Relaxed crystal structures

CaCoGe2 (Cmcm), relaxed in r2SCAN:
{"group": "Cmcm", "cell": {"a": 4.274, "b": 16.62, "c": 4.084}, "sites": [["Ca", "4c", 0, 0.1077, 0.25], ["Co", "4c", 0, 0.3178, 0.25], ["Ge", "4c", 0, 0.4544, 0.25], ["Ge", "4c", 0, 0.7509, 0.25]]}

CaCoGe2 (Cmcm), relaxed in r2SCAN:
{"group": "Cmcm", "cell": {"a": 4.043, "b": 17.994, "c": 3.982}, "sites": [["Ca", "4c", 0, 0.1088, 0.25], ["Ge", "4c", 0, 0.3148, 0.25], ["Ge", "4c", 0, 0.4607, 0.25], ["Co", "4c", 0, 0.7492, 0.25]]}

CaNiGe (Pnma), relaxed in r2SCAN:
{"group": "Pnma", "cell": {"a": 7.055, "b": 4.309, "c": 7.03}, "sites": [["Ca", "4c", -0.0114, 0.25, 0.6891], ["Ni", "4c", 0.1671, 0.25, 0.0817], ["Ge", "4c", 0.3143, 0.25, 0.405]]}

Ca3Ni2Ge7 (Cmmm), relaxed in r2SCAN:
{"group": "Cmmm", "cell": {"a": 4.138, "b": 25.476, "c": 4.289}, "sites": [["Ca", "2a", 0, 0, 0], ["Ca", "4j", 0, 0.3171, 0.5], ["Ni", "4i", 0, 0.1295, 0], ["Ge", "2c", 0.5, 0, 0.5], ["Ge", "4i", 0, 0.4132, 0], ["Ge", "4j", 0, 0.0872, 0.5], ["Ge", "4i", 0, 0.2208, 0]]}

Ca2CoNiGe4 (Amm2), relaxed in r2SCAN:
{"group": "Amm2", "cell": {"a": 4.087, "b": 4.261, "c": 16.709}, "sites": [["Ca", "2a", 0, 0, 0.108], ["Ca", "2b", 0.5, 0, 0.8931], ["Co", "2a", 0, 0, 0.3181], ["Ni", "2b", 0.5, 0, 0.681], ["Ge", "2a", 0, 0, 0.4542], ["Ge", "2b", 0.5, 0, 0.5433], ["Ge", "2a", 0, 0, 0.7529], ["Ge", "2b", 0.5, 0, 0.2514]]}

Ca3Ni7B2 (R-3m), relaxed in r2SCAN:
{"group": "R-3m", "cell": {"a": 5.101, "c": 21.095}, "sites": [["Ca", "3a", 0, 0, 0], ["Ca", "6c", 0, 0, 0.1451], ["Ni", "3b", 0, 0, 0.5], ["Ni", "18h", 0.4957, 0.5043, 0.0646], ["B", "6c", 0, 0, 0.3304]]}

CaCoGe2 (P21/m), relaxed in r2SCAN:
{"group": "P2_1/m", "cell": {"a": 4.427, "b": 4.136, "c": 8.105, "beta": 103.71}, "sites": [["Ca", "2e", 0.3934, 0.25, 0.7975], ["Co", "2e", 0.1255, 0.25, 0.392], ["Ge", "2e", 0.0504, 0.25, 0.0985], ["Ge", "2e", 0.6849, 0.25, 0.4921]]}

Ca2CoNiGe4 (P21/m), relaxed in r2SCAN:
{"group": "P2_1/m", "cell": {"a": 8.502, "b": 4.078, "c": 8.648, "beta": 104.24}, "sites": [["Ca", "2e", 0.1966, 0.25, 0.7848], ["Ca", "2e", 0.6964, 0.25, 0.7838], ["Co", "2e", 0.0929, 0.25, 0.3631], ["Ni", "2e", 0.5889, 0.25, 0.3607], ["Ge", "2e", 0.0204, 0.25, 0.0904], ["Ge", "2e", 0.5227, 0.25, 0.0871], ["Ge", "2e", 0.373, 0.25, 0.4985], ["Ge", "2e", 0.8773, 0.25, 0.4987]]}

CaGe2 (R-3m), relaxed in r2SCAN:
{"group": "R-3m", "cell": {"a": 3.999, "c": 30.385}, "sites": [["Ca", "6c", 0, 0, 0.0808], ["Ge", "6c", 0, 0, 0.1847], ["Ge", "6c", 0, 0, 0.3502]]}
